Relaxed point defects in CdGa4P4S (R3m)

Each is one defect in a periodic cell, named by the atoms that it adds and removes. Nearby atoms may have rearranged, and its site needn't be the most stable one. Unless it was free, the lattice is the bulk crystal's, which may come from another functional.

Zr in place of one Cd atom (Cd6Ga28P28S7Zr, charge +2), relaxed in HSE06:
70
Lattice="-7.77 -6.729 0 1.9425 -10.0935 0 0 -2.243 16.1515" pbc="T T T"
Cd -3.893 -13.383 0.045
Cd -5.761 -10.135 0.041
Cd -2.016 -10.133 0.044
Cd -0.011 -6.666 0.05
Cd -3.815 -6.749 0.055
Cd -2.004 -3.394 0.056
P -5.833 -16.825 2.428
P -3.888 -13.457 2.527
P -5.839 -10.105 2.522
P -1.96 -10.088 2.525
P -3.889 -6.719 2.53
P -0.017 -6.732 2.527
P -1.947 -3.369 2.532
Ga -5.829 -14.553 3.282
Ga -3.887 -11.221 3.303
Ga -0.03 -11.23 3.282
Ga -5.8 -7.875 3.277
Ga -1.948 -7.854 3.301
Ga -3.884 -4.486 3.304
Ga -0.001 -4.495 3.301
P -5.835 -14.586 5.644
P 0.002 -11.206 5.644
P -5.842 -7.844 5.641
P -3.893 -11.214 5.66
P -1.951 -7.849 5.66
P -3.891 -4.482 5.663
P -0.007 -4.486 5.661
Ga -3.882 -15.702 6.405
Ga -5.827 -12.343 6.405
Ga -1.939 -12.334 6.403
Ga -3.886 -8.974 6.404
Ga -0.002 -8.972 6.409
Ga -1.942 -5.611 6.413
Ga 0.002 -2.247 6.404
P -3.885 -15.699 8.778
P -5.83 -12.344 8.78
P -1.942 -12.331 8.777
P -3.887 -8.968 8.781
P -0.004 -8.971 8.783
P -1.946 -5.612 8.787
P -0.002 -2.242 8.778
Ga -5.82 -16.823 9.51
Ga -3.876 -13.46 9.524
Ga -5.821 -10.102 9.507
Ga -1.937 -10.096 9.528
Ga -3.884 -6.733 9.533
Ga 0.005 -6.731 9.53
Ga -1.939 -3.369 9.51
P -5.828 -16.804 11.906
P -3.883 -13.455 11.91
P -5.813 -10.104 11.905
P -1.943 -10.086 11.924
P -3.885 -6.729 11.927
P -0.001 -6.728 11.925
P -1.958 -3.372 11.906
Ga 0.016 -11.223 12.566
Ga -5.831 -7.862 12.569
Ga 0.006 -4.477 12.571
Ga -5.814 -14.565 12.652
Ga -1.953 -14.586 12.655
Ga -3.864 -11.229 12.656
Ga -1.934 -7.851 12.657
S -5.844 -14.581 14.962
S -1.946 -14.588 14.965
S 0.051 -11.259 14.98
S -3.881 -11.192 14.967
S -5.885 -7.881 14.985
S -1.939 -7.836 14.97
S -0.002 -4.421 14.986
Zr -0.001 -2.241 16.022

Zr in place of one Cd atom (Cd6Ga28P28S7Zr, charge +1, atomic moments summing to 0.6 μB), loosely relaxed in HSE06:
70
Lattice="-7.77 -6.729 0 1.9425 -10.0935 0 0 -2.243 16.1515" pbc="T T T"
Cd -3.885 -13.451 0.047
Cd -5.78 -10.143 0.034
Cd -2.018 -10.137 0.039
Cd -3.799 -6.74 0.044
Cd -0.001 -6.691 0.044
Cd -1.959 -3.362 0.049
P -5.852 -16.806 2.449
P -3.897 -13.454 2.534
P -5.836 -10.097 2.519
P -1.961 -10.094 2.525
P -3.889 -6.725 2.525
P -0.009 -6.724 2.53
P -1.954 -3.363 2.532
Ga -5.83 -14.583 3.288
Ga -3.89 -11.217 3.297
Ga -0.004 -11.216 3.278
Ga -5.831 -7.853 3.255
Ga -1.943 -7.855 3.285
Ga -3.888 -4.486 3.288
Ga -0.002 -4.486 3.285
P -0.003 -11.204 5.645
P -5.848 -7.838 5.63
P -5.838 -14.579 5.653
P -3.895 -11.21 5.661
P -1.953 -7.845 5.652
P -3.892 -4.477 5.655
P -0.012 -4.485 5.653
Ga -3.885 -15.698 6.402
Ga -5.831 -12.339 6.402
Ga -1.938 -12.33 6.402
Ga -3.893 -8.966 6.393
Ga -0.004 -8.97 6.407
Ga -1.946 -5.608 6.408
Ga -0.002 -2.244 6.398
P -3.887 -15.7 8.777
P -5.829 -12.337 8.775
P -1.95 -12.332 8.777
P -3.894 -8.971 8.77
P -0.004 -8.967 8.78
P -1.946 -5.606 8.783
P -0.002 -2.24 8.774
Ga -5.823 -16.824 9.527
Ga -3.881 -13.461 9.536
Ga -5.825 -10.098 9.526
Ga -1.941 -10.092 9.528
Ga -3.881 -6.734 9.532
Ga 0.007 -6.728 9.535
Ga -1.94 -3.365 9.523
P -5.829 -16.819 11.915
P -3.884 -13.458 11.92
P -5.822 -10.097 11.91
P -1.95 -10.086 11.916
P -3.876 -6.723 11.916
P 0.003 -6.735 11.918
P -1.954 -3.366 11.909
Ga 0 -11.218 12.605
Ga -5.814 -7.854 12.61
Ga 0.005 -4.49 12.609
Ga -5.815 -14.581 12.664
Ga -1.944 -14.584 12.669
Ga -3.874 -11.224 12.665
Ga -1.931 -7.851 12.666
S -5.819 -14.603 14.969
S -1.948 -14.604 14.976
S -3.892 -11.199 14.971
S -0.038 -11.225 14.973
S -5.805 -7.895 14.969
S -1.916 -7.822 14.973
S 0.035 -4.475 14.966
Zr -0.01 -2.232 15.985

Zr in place of one Cd atom (Cd6Ga28P28S7Zr, atomic moments summing to 1.1 μB), relaxed in HSE06:
70
Lattice="-7.77 -6.729 0 1.9425 -10.0935 0 0 -2.243 16.1515" pbc="T T T"
Cd -3.885 -13.428 0.047
Cd -5.808 -10.122 0.044
Cd -1.973 -10.099 0.044
Cd -3.833 -6.745 0.045
Cd 0.001 -6.718 0.045
Cd -1.973 -3.375 0.045
P -5.842 -16.816 2.368
P -3.908 -13.459 2.54
P -5.834 -10.084 2.534
P -1.959 -10.091 2.534
P -3.902 -6.73 2.535
P -0.006 -6.722 2.535
P -1.959 -3.348 2.537
Ga -5.837 -14.632 3.269
Ga -3.89 -11.218 3.294
Ga 0.034 -11.183 3.262
Ga -5.879 -7.825 3.263
Ga -1.946 -7.849 3.283
Ga -3.89 -4.484 3.285
Ga -0.004 -4.482 3.276
P -5.837 -14.574 5.649
P 0 -11.218 5.641
P -5.837 -7.844 5.647
P -0.015 -4.484 5.65
P -3.893 -11.213 5.663
P -1.949 -7.847 5.655
P -3.895 -4.478 5.658
Ga -3.89 -15.7 6.403
Ga -5.833 -12.337 6.403
Ga -1.936 -12.331 6.405
Ga -3.89 -8.969 6.401
Ga 0.002 -8.981 6.395
Ga -1.946 -5.607 6.407
Ga 0.003 -2.244 6.402
P -3.891 -15.703 8.778
P -5.833 -12.335 8.778
P -1.952 -12.338 8.782
P -3.896 -8.973 8.774
P -0.005 -8.975 8.768
P -1.942 -5.601 8.781
P 0.003 -2.238 8.777
Ga -5.827 -16.825 9.543
Ga -3.887 -13.464 9.542
Ga -5.825 -10.098 9.546
Ga -1.943 -10.095 9.531
Ga -3.878 -6.732 9.529
Ga 0.005 -6.739 9.531
Ga -1.936 -3.359 9.536
P -5.827 -16.823 11.92
P -3.882 -13.463 11.921
P -5.825 -10.099 11.925
P -1.953 -10.09 11.908
P -3.872 -6.721 11.903
P 0 -6.74 11.906
P -1.953 -3.363 11.91
Ga -0.006 -11.213 12.644
Ga -5.805 -7.847 12.631
Ga -0.002 -4.504 12.63
Ga -5.818 -14.585 12.667
Ga -1.936 -14.584 12.674
Ga -3.877 -11.225 12.669
Ga -1.934 -7.855 12.666
S -5.829 -14.589 14.969
S -1.944 -14.569 14.976
S -3.9 -11.209 14.97
S -0.023 -11.215 14.975
S -5.754 -7.817 14.958
S -1.926 -7.844 14.969
S 0.001 -4.549 14.958
Zr -7.729 -8.984 15.91

Zr in place of one Cd atom (Cd6Ga28P28S7Zr, charge -1, atomic moments summing to 0.6 μB), relaxed in HSE06:
70
Lattice="-7.77 -6.729 0 1.9425 -10.0935 0 0 -2.243 16.1515" pbc="T T T"
Cd -2.129 -10.391 0.026
Cd -5.914 -9.912 0.006
Cd -3.56 -6.731 0.033
Cd -4.406 -13.792 0.122
Cd 0.546 -7.054 0.132
P -5.836 -16.704 2.42
P -5.847 -10.025 2.509
P -1.954 -10.036 2.508
P -3.891 -6.662 2.516
P -1.948 -3.298 2.487
P -3.877 -13.375 2.569
P -0.03 -6.646 2.57
Ga 0.026 -11.147 3.233
Ga -5.859 -7.779 3.242
Ga -5.83 -14.505 3.316
Ga -3.885 -11.149 3.287
Ga -1.943 -7.789 3.283
Ga -3.881 -4.413 3.282
Ga -0.015 -4.422 3.28
P 0.002 -11.161 5.624
P -5.841 -7.792 5.637
P -5.832 -14.533 5.69
P -3.901 -11.156 5.659
P -1.951 -7.822 5.66
P -3.885 -4.444 5.659
P -0.002 -4.423 5.663
Ga -3.883 -15.659 6.43
Ga -5.828 -12.294 6.419
Ga -1.936 -12.286 6.386
Ga -3.896 -8.924 6.417
Ga 0.007 -8.939 6.425
Ga -1.935 -5.573 6.396
Ga 0 -2.189 6.424
P -3.88 -15.68 8.808
P -5.829 -12.319 8.784
P -1.939 -12.297 8.76
P -0.003 -8.953 8.799
P -3.901 -8.938 8.788
P -1.947 -5.587 8.761
P -0.01 -2.21 8.803
Ga -3.86 -13.43 9.54
Ga -5.829 -10.087 9.54
Ga -1.951 -10.065 9.548
Ga -0.008 -6.705 9.538
Ga -1.953 -3.358 9.539
Ga -5.821 -16.799 9.592
Ga -3.865 -6.709 9.569
P -3.857 -13.442 11.899
P -5.825 -10.111 11.9
P -1.952 -10.074 11.915
P -3.849 -6.733 11.937
P -0.018 -6.71 11.891
P -1.977 -3.392 11.906
P -5.829 -16.799 11.974
Ga -0.022 -11.246 12.605
Ga -5.792 -7.872 12.604
Ga -1.963 -14.606 12.743
Ga -5.821 -14.505 12.651
Ga -3.87 -11.22 12.69
Ga -1.902 -7.858 12.743
Ga -0.005 -4.482 12.657
S -5.82 -14.299 14.87
S -0.228 -11.41 14.887
S -5.628 -8.095 14.884
S -2.165 -14.849 15.015
S -3.86 -11.201 14.987
S -1.627 -7.914 15.015
S -0.105 -4.322 14.965
Zr -5.842 -18.778 15.957
Cd -1.996 -5.657 16.121

Zr in place of one Cd atom (Cd6Ga28P28S7Zr, charge -2, atomic moments summing to 1 μB), relaxed in HSE06:
70
Lattice="-7.77 -6.729 0 1.9425 -10.0935 0 0 -2.243 16.1515" pbc="T T T"
Cd -4.055 -13.647 0.024
Cd -5.456 -10.068 0.046
Cd -0.159 -6.466 0.019
Cd -1.934 -2.784 0.115
Cd -1.302 -10.414 0.159
P 1.831 -10.148 2.342
P -3.956 -13.502 2.525
P -5.877 -10.118 2.52
P -3.958 -6.752 2.489
P -0.063 -6.756 2.506
P -2.031 -10.113 2.571
P -2.004 -3.425 2.572
Ga -5.888 -14.683 3.231
Ga -5.936 -7.845 3.225
Ga -3.942 -11.248 3.29
Ga -0.047 -11.245 3.284
Ga -2.01 -7.877 3.266
Ga -3.933 -4.526 3.28
Ga -0.052 -4.524 3.274
P -5.874 -14.606 5.631
P -5.871 -7.865 5.633
P -3.922 -11.253 5.668
P -0.03 -11.237 5.676
P -1.977 -7.849 5.652
P -3.931 -4.505 5.665
P -0.018 -4.498 5.661
Ga -3.924 -15.72 6.41
Ga -5.856 -12.373 6.421
Ga -1.961 -12.358 6.434
Ga -3.914 -8.992 6.38
Ga -0.032 -8.996 6.412
Ga -1.963 -5.61 6.419
Ga -0.022 -2.26 6.434
P -3.895 -8.974 8.749
P -3.899 -15.689 8.778
P -5.859 -12.339 8.786
P -1.958 -12.331 8.812
P -0.02 -8.975 8.782
P -1.959 -5.589 8.795
P -0.012 -2.245 8.814
Ga -5.825 -16.813 9.545
Ga -3.889 -6.74 9.528
Ga -3.907 -13.444 9.56
Ga -5.812 -10.096 9.552
Ga -1.956 -10.081 9.569
Ga -0.018 -6.741 9.556
Ga -1.95 -3.357 9.616
P -5.806 -16.799 11.897
P -3.892 -13.431 11.915
P -5.77 -10.09 11.906
P -1.94 -10.053 11.933
P -3.872 -6.741 11.877
P 0.003 -6.737 11.912
P -1.95 -3.36 11.993
Ga -5.808 -7.845 12.646
Ga 0.063 -4.489 12.612
Ga -5.807 -14.567 12.704
Ga -1.992 -14.616 12.672
Ga 0.02 -11.165 12.653
Ga -1.937 -7.813 12.737
Ga -3.832 -11.213 12.754
S -2.244 -14.714 14.881
S 0.078 -10.934 14.919
S -5.929 -8.015 14.941
S 0.284 -4.708 14.878
S -5.858 -14.539 14.995
S -3.518 -11.245 15.017
S -2.047 -7.532 15.008
Zr -0.203 -2.493 15.887
Cd -3.837 -8.978 16.118
